Relaxed surfaces of Zr3Ti3Cr6Ge5Si (P-62m)

Miller indices refer to the conventional cell with roughly a = 6.7 Å, c = 7.3 Å. A slab's termination, or an adsorbate's site, needn't be the most stable one. Unless it was free, the lattice is the bulk crystal's, which may come from another functional.

A (0001) slab (12 Cr, 10 Ge, 2 Si, 6 Ti and 6 Zr atoms, net moment 22 μB), relaxed in r2SCAN with the first 18 atoms held:
36
Lattice="6.7205 0 0 -3.3602 5.8201 0 0 0 27.6181" pbc="T T F"
Cr 1.644 0 10.941
Cr -0.822 1.424 10.941
Cr 2.538 4.396 10.941
Ge 3.36 1.94 10.954
Ge 0 3.88 10.954
Ge 0 0 12.857
Zr 3.948 0 12.857
Zr 1.386 2.401 12.857
Zr -1.974 3.419 12.857
Cr 1.644 0 14.774
Cr -0.822 1.424 14.774
Ge 3.36 1.94 14.761
Ge 0 3.88 14.761
Cr 2.538 4.396 14.774
Si 0 0 16.488
Ti 4.004 0 16.488
Ti 1.358 2.352 16.488
Ti -2.002 3.468 16.488
Ge 3.36 1.94 7.433
Ge 0 3.88 7.433
Cr 1.773 0 7.515
Cr -0.887 1.536 7.515
Cr 2.474 4.284 7.515
Si 0 0 9.176
Ti 4.02 0 9.238
Ti 1.35 2.338 9.238
Ti -2.01 3.482 9.238
Cr 1.645 0 18.208
Cr -0.822 1.424 18.208
Ge 3.36 1.94 18.181
Ge 0 3.88 18.181
Cr 2.538 4.396 18.208
Zr 3.954 0 19.969
Zr 1.383 2.396 19.969
Zr -1.977 3.424 19.969
Ge 0 0 20.128

A (11-22) slab (30 Cr, 25 Ge, 5 Si, 15 Ti and 15 Zr atoms, net moment 67.8 μB), relaxed in r2SCAN with the first 30 atoms held:
90
Lattice="9.8936 0 0 0 11.6402 0 0 0 26.252" pbc="T T F"
Ti 7.07 2.352 11.058
Zr 2.104 3.419 11.079
Zr 2.104 8.221 11.079
Ti 7.07 9.288 11.058
Ge 9.26 3.88 11.234
Ge 9.26 7.76 11.234
Ge 4.443 1.94 11.354
Ge 4.443 9.7 11.354
Cr 8.134 0 12.432
Ge 0.764 0 12.527
Si 5.71 5.82 12.527
Cr 3.336 5.82 12.57
Ti 5.273 0 13
Zr 0.365 5.82 12.958
Cr 7.527 4.396 13.088
Cr 7.527 7.244 13.088
Cr 2.729 1.424 13.226
Cr 2.729 10.216 13.226
Zr 9.715 2.401 13.545
Ti 4.788 3.468 13.524
Ti 4.788 8.172 13.524
Zr 9.715 9.239 13.545
Ge 6.978 1.94 13.7
Ge 6.978 9.7 13.7
Ge 2.16 3.88 13.82
Ge 2.16 7.76 13.82
Cr 5.851 5.82 14.898
Cr 1.053 0 15.036
Si 3.428 0 14.993
Ge 8.375 5.82 14.993
Ge 5.552 0 7.457
Si 0.484 5.82 7.465
Cr 2.976 0 7.56
Cr 8.004 5.82 7.803
Zr 4.961 5.82 8.149
Cr 2.317 4.397 8.218
Cr 2.317 7.243 8.218
Ti 9.84 0 8.29
Cr 7.416 1.441 8.333
Cr 7.416 10.199 8.333
Ge 1.67 1.978 8.627
Zr 4.473 2.334 8.645
Zr 4.473 9.306 8.645
Ge 1.67 9.662 8.627
Ti 9.404 3.495 8.684
Ti 9.404 8.145 8.684
Ge 6.743 3.849 8.76
Ge 6.743 7.791 8.76
Cr 0.478 5.82 9.923
Cr 5.587 0 10.122
Si 7.965 0 10.121
Ge 3.044 5.82 10.131
Zr 2.631 0 10.479
Ti 7.533 5.82 10.545
Cr 9.818 1.418 10.574
Cr 9.818 10.222 10.574
Cr 5.026 4.404 10.726
Cr 5.026 7.236 10.726
Zr 7.904 0 15.444
Ti 2.932 5.82 15.501
Cr 5.229 1.423 15.581
Cr 5.229 10.217 15.581
Cr 0.469 4.401 15.763
Cr 0.469 7.239 15.763
Ti 2.496 2.332 15.956
Zr 7.399 3.434 15.997
Zr 7.399 8.206 15.997
Ti 2.496 9.308 15.956
Ge 4.686 3.889 16.129
Ge 4.686 7.751 16.129
Ge 9.753 1.918 16.235
Ge 9.753 9.722 16.235
Cr 3.465 0 17.388
Cr 8.548 5.82 17.52
Ge 5.988 0 17.568
Si 1.043 5.82 17.678
Ti 0.807 0 17.792
Cr 2.896 4.311 17.909
Zr 5.579 5.82 17.909
Cr 2.896 7.329 17.909
Cr 8.019 1.471 18.122
Cr 8.019 10.169 18.122
Ti 0.152 3.429 18.288
Ti 0.152 8.212 18.288
Zr 5.08 2.478 18.397
Zr 5.08 9.162 18.397
Ge 2.341 1.956 18.694
Ge 2.341 9.684 18.694
Ge 7.424 3.893 18.817
Ge 7.424 7.747 18.817

A (10-11) slab (18 Cr, 15 Ge, 3 Si, 9 Ti and 9 Zr atoms, net moment 41 μB), relaxed in r2SCAN with the first 18 atoms held:
54
Lattice="6.7205 0 0 3.3602 9.3055 0 0 0 27.8603" pbc="T T F"
Cr 8.365 7.161 12.041
Ge 6.72 1.753 12.68
Zr 8.107 4.163 12.716
Cr 2.538 1.42 13.074
Ti 4.004 8.498 13.113
Si 6.72 8.498 13.113
Cr 5.898 6.27 13.152
Zr 4.747 3.527 13.51
Ge 3.36 5.937 13.547
Cr 5.005 0.53 14.185
Ti 8.078 7.027 14.948
Ge 6.72 4.724 15.06
Cr 5.898 8.945 15.296
Ge 3.36 2.025 15.384
Zr 7.308 2.025 15.384
Cr 2.538 4.411 15.471
Ge 3.36 8.632 15.707
Ti 4.718 6.329 15.819
Cr 1.742 1.584 7.593
Ge 3.338 5.403 8.044
Zr 4.679 7.855 8.253
Si 6.618 2.922 8.38
Cr 5.827 5.227 8.59
Cr 5.913 0.626 8.718
Ti 4.03 2.883 8.751
Ge 3.427 0.246 8.883
Zr 8.14 7.174 8.974
Cr 1.671 4.136 9.552
Ti 1.364 1.371 10.362
Ge 3.358 8.35 10.556
Cr 5.888 3.23 10.699
Ge 6.769 5.645 10.864
Zr 3.95 5.669 10.854
Cr 5.911 8.02 10.892
Ge 3.343 2.977 11.204
Ti 4.696 0.658 11.28
Cr 5 3.532 16.591
Ge 6.698 7.406 17.214
Zr 4.712 0.511 17.257
Si 3.364 4.891 17.625
Ti 7.364 4.85 17.638
Cr 9.227 7.114 17.638
Cr 2.552 2.65 17.703
Ge 6.718 2.27 18.051
Zr 4.742 9.138 18.124
Cr 5.022 6.163 18.757
Ti 4.703 3.368 19.354
Ge 3.341 1.077 19.737
Cr 2.443 5.219 19.798
Zr 7.322 7.599 19.833
Cr 5.911 0.652 19.921
Ti 1.427 2.813 20.1
Ge 3.411 7.538 20.053
Ge 6.638 4.909 20.305

A (11-20) slab (24 Cr, 20 Ge, 4 Si, 12 Ti and 12 Zr atoms, net moment 51.5 μB), relaxed in r2SCAN with the first 28 atoms held:
72
Lattice="7.2608 0 0 0 11.6402 0 0 0 27.5474" pbc="T T F"
Ge 0 0 11.682
Si 3.63 0 11.682
Ge 1.903 3.88 11.682
Ge 5.357 3.88 11.682
Ge 1.903 7.76 11.682
Ge 5.357 7.76 11.682
Zr 0 5.82 12.27
Ti 3.63 5.82 12.327
Ti 3.63 2.352 13.04
Ti 3.63 9.288 13.04
Zr 0 2.401 13.069
Zr 0 9.239 13.069
Cr 1.917 0 13.327
Cr 5.344 0 13.327
Cr 1.917 4.396 14.22
Cr 5.344 4.396 14.22
Cr 1.917 7.244 14.22
Cr 5.344 7.244 14.22
Ge 1.903 1.94 15.043
Ge 5.357 1.94 15.043
Ge 0 5.82 15.043
Si 3.63 5.82 15.043
Ge 1.903 9.7 15.043
Ge 5.357 9.7 15.043
Zr 0 0 15.63
Ti 3.63 0 15.687
Ti 3.63 3.468 16.401
Ti 3.63 8.172 16.401
Cr 1.965 4.292 7.488
Cr 5.296 4.292 7.488
Cr 1.965 7.348 7.488
Cr 5.296 7.348 7.488
Ge 0 5.82 8.002
Ge 1.97 1.888 8.296
Ge 5.291 1.888 8.296
Ge 1.97 9.752 8.296
Ge 5.291 9.752 8.296
Si 3.63 5.82 8.39
Zr 0 0 8.822
Ti 3.63 0 9.111
Zr 0 3.395 9.662
Ti 3.63 3.444 9.733
Zr 0 8.245 9.662
Ti 3.63 8.196 9.733
Cr 1.756 5.82 9.954
Cr 5.505 5.82 9.954
Cr 1.935 1.427 10.852
Cr 5.325 1.427 10.852
Cr 1.935 10.213 10.852
Cr 5.325 10.213 10.852
Zr 0 3.418 16.437
Zr 0 8.222 16.437
Cr 1.885 5.82 16.691
Cr 5.375 5.82 16.691
Cr 1.931 1.468 17.6
Cr 5.33 1.468 17.6
Cr 1.931 10.172 17.6
Cr 5.33 10.172 17.6
Ge 0 0 18.353
Si 3.63 0 18.376
Ge 1.882 3.898 18.469
Ge 5.379 3.898 18.469
Ge 1.882 7.742 18.469
Ge 5.379 7.742 18.469
Ti 3.63 5.82 18.616
Zr 0 5.82 18.872
Ti 3.63 2.263 19.545
Ti 3.63 9.377 19.545
Zr 0 2.377 19.709
Zr 0 9.264 19.709
Cr 1.867 0 20.097
Cr 5.394 0 20.097

A (10-10) slab (12 Cr, 10 Ge, 2 Si, 6 Ti and 6 Zr atoms, net moment 27.1 μB), relaxed in r2SCAN:
36
Lattice="6.7205 0 0 0 7.2608 0 0 0 25.6228" pbc="T T F"
Zr 4.942 0 7.599
Ti 4.742 3.63 7.823
Ge 0.02 1.957 7.884
Ge 0.02 5.303 7.884
Cr 2.552 1.93 8.417
Cr 2.552 5.331 8.417
Zr 0.55 0 9.847
Ge 3.383 0 9.844
Cr 5 1.992 9.878
Ti 0.588 3.63 9.916
Cr 5 5.269 9.878
Si 3.263 3.63 9.974
Cr 2.521 1.845 11.354
Cr 2.521 5.415 11.354
Ge 6.703 1.889 11.822
Ge 6.703 5.372 11.822
Zr 4.721 0 12.274
Ti 4.708 3.63 12.266
Zr 1.361 0 13.349
Ti 1.347 3.63 13.357
Ge 3.343 1.889 13.801
Ge 3.343 5.372 13.801
Cr 5.881 1.845 14.269
Cr 5.881 5.415 14.269
Si 6.623 3.63 15.649
Cr 1.639 1.992 15.744
Ti 3.948 3.63 15.707
Cr 1.639 5.269 15.744
Ge 0.023 0 15.779
Zr 3.91 0 15.776
Cr 5.912 1.93 17.205
Cr 5.912 5.331 17.205
Ge 3.38 1.957 17.739
Ge 3.38 5.303 17.739
Ti 1.381 3.63 17.8
Zr 1.581 0 18.024

A (10-12) slab (24 Cr, 20 Ge, 4 Si, 12 Ti and 12 Zr atoms, net moment 52.7 μB), relaxed in r2SCAN:
72
Lattice="6.7205 0 0 0 13.7191 0 0 0 27.1491" pbc="T T F"
Cr 1.797 1.174 7.66
Ti 1.307 3.933 8.02
Zr 4.754 10.81 7.987
Cr 2.47 6.561 8.116
Ge 6.661 6.165 8.297
Ge 3.316 13.038 8.435
Cr 5.827 13.469 8.379
Si 6.58 1.998 8.806
Ge 3.285 8.816 8.983
Ti 3.985 1.909 9.094
Zr 0.531 8.764 9.062
Ge 3.473 4.491 9.329
Ge 0.111 11.421 9.486
Cr 5.948 4.119 9.695
Cr 2.568 11.048 9.868
Zr 4.76 6.836 10.227
Ti 1.358 13.693 10.203
Cr 1.647 2.826 10.343
Cr 4.996 9.828 10.594
Zr 1.404 5.888 10.777
Ti 4.729 12.656 10.82
Cr 5.896 1.621 11.12
Cr 2.52 8.618 11.391
Ge 3.357 1.191 11.487
Ge 6.72 8.154 11.627
Ge 0.027 3.831 12.05
Zr 3.952 3.862 12.034
Ti 0.643 10.714 12.039
Si 3.364 10.71 12.066
Ge 0.011 13.273 12.462
Ge 3.378 6.503 12.612
Cr 2.537 12.819 12.733
Cr 5.908 6.063 12.889
Zr 1.395 1.813 13.312
Ti 4.721 8.719 13.275
Cr 5.029 11.602 13.478
Cr 1.669 4.865 13.671
Zr 4.755 0.934 13.837
Ti 1.361 7.748 13.874
Cr 2.547 10.403 14.26
Cr 5.897 3.647 14.416
Ge 0.018 9.964 14.537
Ge 3.371 3.193 14.687
Si 0.004 5.756 15.083
Ti 4.003 5.752 15.11
Zr 0.592 12.604 15.115
Ge 3.388 12.635 15.099
Ge 3.359 8.313 15.523
Ge 6.718 1.556 15.662
Cr 5.88 7.849 15.758
Cr 2.536 1.126 16.029
Ti 1.369 3.81 16.329
Zr 4.764 10.579 16.372
Cr 1.636 6.638 16.555
Cr 5.008 13.641 16.806
Ti 4.718 2.773 16.946
Zr 1.4 9.63 16.922
Cr 5.928 5.418 17.281
Cr 2.588 12.347 17.454
Ge 3.472 5.046 17.663
Ge 0.113 11.975 17.82
Ti 0.624 0.838 18.055
Zr 3.891 7.703 18.087
Ge 6.645 7.65 18.166
Si 3.22 0.75 18.343
Ge 6.676 3.428 18.714
Cr 2.467 2.997 18.771
Ge 3.301 10.301 18.852
Cr 5.831 9.905 19.033
Ti 4.667 12.533 19.129
Zr 1.394 5.656 19.162
Cr 5.157 1.573 19.489

A (11-23) slab (36 Cr, 30 Ge, 6 Si, 18 Ti and 18 Zr atoms, net moment 80.5 μB), relaxed in r2SCAN with the first 42 atoms held:
108
Lattice="11.6402 0 0 5.8201 12.4233 0 0 0 27.0412" pbc="T T F"
Ge 1.94 0.404 11.295
Ge 9.7 0.404 11.295
Cr 5.82 6.756 11.428
Zr 2.401 3.119 11.686
Zr 9.239 3.119 11.686
Cr 10.216 6.031 11.95
Cr 13.064 6.031 11.95
Si 5.82 9.092 11.857
Ti 11.64 8.569 12.234
Cr 11.64 11.486 12.245
Ge 3.88 5.356 12.42
Ge 7.76 5.356 12.42
Ti 8.172 7.99 12.651
Ti 15.108 7.99 12.651
Ge 5.82 1.517 12.839
Cr 7.244 10.761 12.767
Cr 16.036 10.761 12.767
Zr 11.64 1.04 13.183
Ge 9.7 10.101 13.259
Ge 13.58 10.101 13.259
Cr 11.64 4.029 13.392
Zr 3.419 0.392 13.65
Zr 8.221 0.392 13.65
Si 11.64 6.365 13.821
Cr 4.396 3.304 13.914
Cr 7.244 3.304 13.914
Ti 5.82 5.843 14.198
Cr 5.82 8.759 14.209
Ge 1.94 2.629 14.384
Ge 9.7 2.629 14.384
Ti 9.288 5.263 14.615
Ti 13.992 5.263 14.615
Cr 10.216 8.034 14.731
Cr 13.064 8.034 14.731
Ge 5.82 11.214 14.803
Zr 11.64 10.737 15.146
Ge 3.88 7.375 15.223
Ge 7.76 7.375 15.223
Cr 5.82 1.303 15.355
Zr 8.221 10.089 15.613
Zr 15.059 10.089 15.613
Si 5.82 3.639 15.785
Cr 5.82 12.204 7.703
Si 11.64 2.206 7.788
Cr 10.098 11.646 8.014
Cr 13.183 11.646 8.014
Cr 5.82 4.605 8.376
Ti 5.82 1.566 8.541
Ge 7.772 10.801 8.483
Ge 15.509 10.801 8.483
Ti 2.299 1.04 8.815
Ti 9.341 1.04 8.815
Ge 5.82 7.129 8.809
Cr 10.225 3.864 8.906
Cr 13.056 3.864 8.906
Ge 3.839 3.157 9.201
Ge 7.801 3.157 9.201
Zr 11.64 6.476 9.365
Cr 11.64 9.386 9.49
Zr 3.49 5.896 9.773
Zr 8.151 5.896 9.773
Si 11.64 11.757 9.895
Cr 4.384 8.812 9.98
Cr 7.257 8.812 9.98
Cr 11.64 1.745 10.219
Ti 5.82 11.286 10.331
Ge 9.668 8.065 10.374
Ge 13.612 8.065 10.374
Ti 9.285 10.713 10.713
Ti 13.996 10.713 10.713
Cr 4.41 1.085 10.785
Cr 7.23 1.085 10.785
Ge 11.64 4.222 10.943
Zr 5.82 3.763 11.2
Cr 1.411 0.591 15.945
Cr 10.229 0.591 15.945
Ti 11.64 3.072 16.161
Cr 11.64 6.006 16.155
Ge 9.713 12.348 16.301
Ge 13.568 12.348 16.301
Ti 3.483 2.55 16.531
Ti 8.157 2.55 16.531
Cr 4.398 5.281 16.687
Cr 7.242 5.281 16.687
Ge 11.64 8.382 16.856
Ge 9.696 4.669 17.102
Ge 13.584 4.669 17.102
Zr 5.82 7.953 17.151
Cr 5.82 10.939 17.333
Zr 9.154 7.325 17.568
Zr 14.127 7.325 17.568
Cr 10.178 10.271 17.794
Cr 13.102 10.271 17.794
Si 11.64 0.837 17.939
Ti 5.82 0.536 17.995
Cr 5.82 3.241 18.137
Ge 7.767 9.597 18.389
Ge 15.513 9.597 18.389
Ti 8.205 12.242 18.358
Ti 15.076 12.242 18.358
Cr 1.496 2.625 18.555
Cr 10.144 2.625 18.555
Ge 5.82 5.721 18.751
Zr 11.64 5.175 18.895
Ge 3.865 1.861 19.195
Ge 7.775 1.861 19.195
Zr 3.439 4.542 19.303
Zr 8.201 4.542 19.303

A (11-21) slab (24 Cr, 20 Ge, 4 Si, 12 Ti and 12 Zr atoms, net moment 55.9 μB), relaxed in r2SCAN with the first 26 atoms held:
72
Lattice="9.8936 0 0 3.046 9.413 0 0 0 26.9057" pbc="T T F"
Cr 3.364 2.447 11.237
Ge 9.008 1.755 11.349
Ge 4.443 8.03 11.349
Zr 6.27 1.592 11.808
Zr 3.445 5.476 11.808
Cr 10.368 5.781 12.048
Cr 8.692 8.084 12.048
Si 7.993 5.814 12.074
Ti 1.304 0.949 12.659
Ge 3.932 0.461 12.8
Ge 1.649 3.599 12.8
Cr 6.177 4.493 12.847
Ti 8.915 3.577 13.307
Ti 6.148 7.381 13.307
Ge 10.657 7.753 13.599
Cr 8.459 0.718 13.658
Cr 3.287 7.827 13.658
Zr 3.988 2.901 14.132
Cr 8.692 6.323 14.286
Ge 6.725 2.493 14.398
Ge 4.443 5.631 14.398
Zr 11.599 5.468 14.857
Zr 8.774 9.352 14.857
Cr 2.757 0.244 15.097
Si 0.382 0.278 15.124
Cr 1.081 2.547 15.097
Ge 0.046 0.034 7.276
Cr 2.536 0.028 7.594
Cr 0.808 2.405 7.594
Zr 6.442 4.686 8.157
Cr 11.091 8.068 8.212
Ge 9.044 4.201 8.269
Ge 6.781 7.311 8.269
Zr 8.125 1.624 8.779
Zr 4.047 7.23 8.779
Si 2.742 1.995 8.977
Cr 5.189 1.967 8.981
Cr 3.469 4.331 8.981
Ge 11.536 5.968 9.647
Ge 9.23 9.138 9.647
Ti 8.878 6.459 9.701
Cr 0.872 0.634 9.783
Ti 10.7 3.49 10.281
Ti 6.615 9.106 10.281
Ge 5.346 3.889 10.584
Cr 7.846 3.954 10.601
Cr 6.178 6.248 10.601
Zr 11.591 8.432 11.08
Ti 6.631 4.824 15.749
Ge 9.273 4.317 15.819
Ge 6.962 7.493 15.819
Cr 11.468 8.342 15.849
Ti 8.451 1.805 16.326
Ti 4.319 7.485 16.326
Ge 3.083 2.243 16.611
Cr 5.663 2.314 16.784
Cr 3.945 4.675 16.784
Zr 9.225 6.711 17.163
Cr 1.141 0.83 17.383
Ge 11.96 6.395 17.447
Ge 9.767 9.41 17.447
Zr 11.044 3.836 17.88
Zr 7.05 9.326 17.88
Cr 8.095 3.984 18.064
Cr 6.282 6.475 18.064
Si 5.727 4.166 18.411
Ti 12.139 8.83 18.409
Ge 9.316 1.929 18.984
Cr 3.809 2.771 18.958
Ge 4.703 8.27 18.984
Ti 6.676 1.885 19.16
Ti 3.849 5.771 19.16

A (21-30) slab (30 Cr, 25 Ge, 5 Si, 15 Ti and 15 Zr atoms, net moment 68 μB), relaxed in r2SCAN with the first 36 atoms held:
90
Lattice="7.2608 0 0 0 17.7807 0 0 0 26.691" pbc="T T F"
Ge 1.903 15.241 11.51
Ge 5.357 15.241 11.51
Ti 3.63 3.836 11.665
Zr 0 3.89 11.684
Cr 1.917 8.863 11.9
Cr 5.344 8.863 11.9
Ge 1.903 11.43 12.243
Ge 5.357 11.43 12.243
Cr 1.917 1.581 12.391
Cr 5.344 1.581 12.391
Cr 1.917 6.066 12.438
Cr 5.344 6.066 12.438
Zr 0 13.447 12.453
Ti 3.63 13.457 12.509
Zr 0 16.955 12.592
Ti 3.63 16.998 12.554
Ge 0 7.62 12.976
Si 3.63 7.62 12.976
Ge 1.903 3.81 13.709
Ge 5.357 3.81 13.709
Zr 0 10.24 13.884
Ti 3.63 10.187 13.865
Cr 1.917 15.214 14.099
Cr 5.344 15.214 14.099
Ge 1.903 0 14.443
Ge 5.357 0 14.443
Cr 1.917 7.931 14.591
Cr 5.344 7.931 14.591
Cr 1.917 12.417 14.638
Cr 5.344 12.417 14.638
Zr 0 2.016 14.653
Ti 3.63 2.027 14.709
Zr 0 5.524 14.791
Ti 3.63 5.567 14.754
Ge 0 13.971 15.176
Si 3.63 13.971 15.176
Cr 1.974 13.993 7.445
Cr 5.287 13.993 7.445
Ge 1.973 16.525 7.758
Ge 5.288 16.525 7.758
Cr 1.957 11.011 8.047
Cr 5.303 11.011 8.047
Zr 0 0.521 8.102
Ti 3.63 0.66 8.324
Ge 0 12.62 8.252
Si 3.63 12.677 8.648
Ge 1.977 8.806 9.301
Ge 5.284 8.806 9.301
Zr 0 15.321 9.426
Ti 3.63 15.27 9.498
Cr 1.891 2.515 9.639
Cr 5.369 2.515 9.639
Ge 1.942 5.071 10.011
Ge 5.319 5.071 10.011
Zr 0 7.05 10.177
Cr 1.751 12.995 10.18
Cr 5.509 12.995 10.18
Cr 1.983 17.486 10.21
Cr 5.278 17.486 10.21
Ti 3.63 7.084 10.448
Zr 0 10.554 10.358
Ti 3.63 10.609 10.42
Ge 0 1.232 10.756
Si 3.63 1.32 10.801
Ge 1.884 10.159 15.947
Ge 5.377 10.159 15.947
Ti 3.63 16.544 16.075
Zr 0 16.61 16.142
Cr 1.895 3.831 16.318
Cr 5.366 3.831 16.318
Ti 3.63 8.302 16.495
Ge 1.881 6.388 16.697
Ge 5.38 6.388 16.697
Zr 0 8.351 16.721
Ti 3.63 11.938 16.719
Cr 1.985 0.952 16.84
Cr 5.276 0.952 16.84
Cr 1.907 14.24 16.847
Cr 5.354 14.24 16.847
Zr 0 11.859 16.896
Ge 0 2.473 17.347
Si 3.63 2.572 17.357
Ti 3.63 5.007 18.071
Zr 0 5.107 18.189
Ge 1.944 16.461 18.186
Ge 5.316 16.461 18.186
Ti 3.63 0.534 18.918
Zr 0 0.303 19.042
Cr 1.867 2.834 19.037
Cr 5.394 2.834 19.037

A (10-13) slab (30 Cr, 25 Ge, 5 Si, 15 Ti and 15 Zr atoms, net moment 65.3 μB), relaxed in r2SCAN with the first 37 atoms held:
90
Lattice="6.7205 0 0 3.3602 18.9098 0 0 0 27.3141" pbc="T T F"
Cr 8.365 15.588 11.422
Zr 1.386 0.571 11.879
Ge 3.36 5.31 11.969
Cr 5.898 14.273 11.969
Si 3.36 9.556 12.074
Ti 7.365 9.556 12.074
Cr 5.898 4.839 12.18
Ge 3.36 13.802 12.179
Zr 8.107 18.541 12.27
Cr 1.644 3.524 12.727
Ge 6.72 12.01 12.924
Ti 4.718 7.384 12.977
Cr 2.538 11.529 13.11
Zr 3.948 16.324 13.192
Ge 6.72 16.324 13.192
Cr 5.898 2.209 13.273
Ti 1.358 6.354 13.406
Ge 3.36 1.727 13.459
Cr 5.005 10.214 13.657
Zr 8.107 14.106 14.114
Cr 2.538 8.899 14.204
Ge 3.36 18.846 14.204
Ti 4.004 4.182 14.309
Si 6.72 4.182 14.309
Ge 6.72 8.428 14.414
Cr 5.898 18.375 14.414
Zr 4.747 13.167 14.504
Cr 8.365 17.06 14.961
Ti 1.358 2.01 15.212
Ge 3.36 6.636 15.159
Cr 5.898 6.155 15.345
Ge 3.36 10.95 15.426
Zr 7.308 10.95 15.426
Cr 5.898 15.745 15.508
Ti 4.718 0.98 15.641
Ge 3.36 15.263 15.694
Cr 1.644 4.84 15.891
Ge 3.293 16.269 7.507
Cr 5.774 15.746 7.749
Zr 4.653 10.051 8.153
Cr 8.496 14.311 8.176
Ti 4.748 18.044 8.663
Ge 3.216 7.841 8.812
Cr 5.826 12.822 8.796
Zr 7.216 8.149 8.875
Ge 3.319 12.382 8.903
Ti 8.072 17.019 9.066
Cr 1.755 2.196 9.25
Ge 6.786 10.645 9.685
Ge 3.426 0.295 9.823
Cr 5.959 0.72 9.824
Zr 4.84 5.858 9.782
Si 6.752 14.834 9.807
Ti 4.02 14.87 9.846
Cr 2.556 10.115 9.906
Zr 1.511 5.166 10.037
Cr 4.968 8.831 10.488
Ti 8.112 12.714 10.748
Ge 3.376 17.326 10.706
Cr 5.928 16.878 10.848
Ge 6.703 2.947 10.861
Zr 3.936 2.825 11.006
Cr 2.497 7.57 11.175
Ti 4.718 11.676 11.169
Ge 6.709 7.093 11.28
Zr 4.777 8.679 16.385
Ge 6.704 13.48 16.42
Cr 5.93 3.549 16.463
Ti 4.011 17.728 16.537
Si 6.722 17.74 16.58
Ge 3.447 3.046 16.709
Zr 8.102 7.796 16.703
Cr 2.519 12.999 16.678
Cr 5.023 11.66 17.218
Ti 8.067 15.562 17.402
Ge 6.681 1.301 17.453
Zr 3.904 5.554 17.54
Cr 2.474 0.852 17.591
Ge 6.64 5.676 17.665
Cr 2.499 10.343 17.721
Ti 4.702 14.471 17.867
Ge 6.686 9.863 18.001
Cr 8.46 18.348 18.168
Zr 1.357 3.518 18.275
Ti 7.407 12.361 18.624
Cr 5.868 16.923 18.723
Si 3.387 12.322 18.89
Ge 3.388 16.597 18.913
Ge 6.626 14.666 19.594
Cr 9.122 14.408 19.671

A (20-21) slab (24 Cr, 20 Ge, 4 Si, 12 Ti and 12 Zr atoms, net moment 46.4 μB), relaxed in r2SCAN with the first 28 atoms held:
72
Lattice="6.7205 0 0 3.3602 15.6444 0 0 0 25.5468" pbc="T T F"
Ti 4.718 2.08 10.719
Cr 8.365 11.7 10.839
Cr 2.538 0.144 10.943
Cr 5.898 7.989 10.885
Zr 1.386 5.846 11.08
Ge 3.36 7.785 11.359
Zr 3.948 13.479 11.552
Ge 6.72 13.479 11.552
Ge 6.72 3.529 11.744
Zr 4.747 5.468 12.024
Cr 2.538 3.325 12.218
Cr 5.898 11.17 12.161
Cr 8.365 15.258 12.265
Ti 8.078 9.234 12.384
Ge 3.36 10.991 12.644
Ti 0.644 1.205 12.902
Si 3.36 1.205 12.902
Ge 6.72 7.063 13.16
Ti 4.718 8.819 13.42
Cr 5.005 2.795 13.54
Cr 2.538 6.883 13.644
Cr 5.898 14.728 13.587
Zr 8.107 12.586 13.781
Ge 3.36 14.524 14.061
Ge 3.36 4.574 14.253
Zr 7.308 4.574 14.253
Ge 6.72 10.269 14.445
Zr 4.747 12.207 14.725
Si 6.912 3.273 7.416
Ti 4.166 3.377 7.697
Ge 3.271 9.293 7.75
Cr 1.733 4.992 8.16
Cr 5.888 1.338 8.318
Cr 5.77 9.083 8.267
Ti 8.076 11.045 8.264
Zr 4.701 14.831 8.43
Ge 3.365 0.991 8.558
Ge 6.748 6.79 8.766
Zr 3.944 6.778 8.872
Ge 3.422 12.448 8.951
Zr 8.11 14.344 9.297
Cr 5.884 4.399 9.376
Cr 5.926 12.284 9.484
Cr 8.383 8.554 9.576
Ti 1.421 2.48 9.686
Ge 3.377 4.275 9.976
Si 6.696 10.119 10.217
Ti 3.987 10.118 10.253
Ge 6.712 0.314 10.486
Cr 2.532 2.313 14.863
Ti 4.697 0.36 15.028
Cr 5.02 6.363 15.02
Cr 2.528 10.118 14.963
Ge 6.695 2.111 15.333
Si 3.32 7.943 15.591
Ti 7.342 7.928 15.565
Ti 1.484 0.055 15.916
Ge 6.758 13.822 15.948
Cr 5.019 9.498 16.228
Cr 2.569 5.751 16.323
Zr 4.75 3.686 16.509
Cr 9.329 13.728 16.461
Ge 6.787 5.569 16.867
Zr 7.295 11.213 16.89
Ge 3.427 11.26 17.135
Ge 3.397 1.354 17.219
Zr 1.445 3.206 17.321
Cr 5.996 0.681 17.489
Ti 4.719 6.994 17.542
Cr 2.401 8.956 17.558
Cr 4.769 13.475 17.619
Ge 6.62 8.763 18.064
